Relaxed structures: In0.3125Ga0.6875As0.25Sb0.75/In0.5625Al0.4375As0.4375Sb0.5625 on GaSb(001)

Each layer is strained to the substrate's lattice, and an alloy is one quasirandom cell.

A superlattice of the two layers (Al10As16Ga15In23Sb32), relaxed in r2SCAN:
96
Lattice="8.6394 0 0 0 8.6394 0 0 0 37.0451" pbc="T T T"
Ga 8.597 4.337 0.589
Ga 4.345 4.346 0.728
In 8.601 8.629 0.803
Ga 4.35 8.611 0.904
Sb 2.116 4.32 2.104
As 2.242 0.005 2.175
Sb 6.507 4.434 2.254
As 6.391 8.543 2.306
In 2.188 2.082 3.742
In 2.153 6.564 3.747
In 6.456 2.066 3.789
Ga 6.463 6.608 3.828
Sb 0.027 2.015 5.446
Sb 4.364 6.522 5.437
Sb 8.574 6.625 5.419
Sb 4.299 2.14 5.525
Ga 4.326 4.351 6.929
In 8.627 4.314 6.966
Ga 4.237 8.63 7.047
Ga 0.103 0.009 7.113
As 2.198 0.012 8.507
Sb 6.461 0.015 8.505
Sb 2.276 4.318 8.542
Sb 6.357 4.296 8.564
Ga 2.207 6.591 9.907
Ga 2.287 2.061 10
Ga 6.443 6.497 9.988
Ga 6.338 2.13 10.073
Sb 8.636 2.197 11.404
Sb 0.022 6.444 11.381
As 4.313 2.087 11.518
Sb 4.305 6.521 11.496
Ga 4.318 4.218 12.843
Ga 8.638 4.329 12.917
Ga 4.324 0.061 13.016
In 8.624 8.629 13.089
As 2.28 0.018 14.406
Sb 2.182 4.304 14.369
Sb 6.453 4.39 14.431
As 6.353 8.586 14.465
Ga 6.409 6.614 15.941
In 2.196 2.07 16.006
In 6.447 2.059 16.016
In 2.224 6.573 15.982
Sb 8.538 6.621 17.52
Sb 0.011 2.025 17.683
Sb 4.423 6.598 17.674
Sb 4.313 2.054 17.773
In 8.588 4.363 19.148
In 4.379 4.347 19.293
Al 0.066 8.595 19.293
Al 4.25 8.621 19.381
As 2.125 8.59 20.679
Sb 6.516 0.044 20.826
Sb 2.119 4.367 20.863
Sb 6.536 4.25 21.015
In 2.086 2.015 22.344
Al 6.602 2.088 22.501
In 2.106 6.631 22.456
In 6.545 6.527 22.591
As 8.598 2.102 23.915
Sb 4.389 2.004 23.961
As 0.05 6.511 24.075
Sb 4.279 6.591 24.202
In 0.048 4.264 25.458
In 8.628 0.033 25.553
In 4.234 4.213 25.638
Al 4.329 0.072 25.752
As 2.206 0.125 27.018
As 6.434 0.044 27.088
As 2.086 4.171 27.129
Sb 6.518 4.298 27.238
In 2.166 6.499 28.427
Al 2.062 2.103 28.49
Al 6.475 6.662 28.509
Al 6.581 1.993 28.608
As 0.042 1.984 29.939
Sb 4.284 2.032 29.981
Sb 4.384 6.614 30.114
Sb 8.578 6.614 30.072
In 8.605 4.17 31.421
Al 0.107 0.138 31.589
In 4.37 4.276 31.596
Al 4.2 0.061 31.739
As 2.099 0.071 33.069
Sb 6.529 0.154 33.098
Sb 2.11 4.308 33.16
Sb 6.547 4.194 33.28
In 6.593 6.547 34.735
In 2.052 6.615 34.69
In 2.087 2.081 34.807
Al 6.593 2.113 34.87
As 8.556 2.193 36.333
As 0.01 6.455 36.333
Sb 4.316 6.543 36.33
Sb 4.419 2.101 36.387
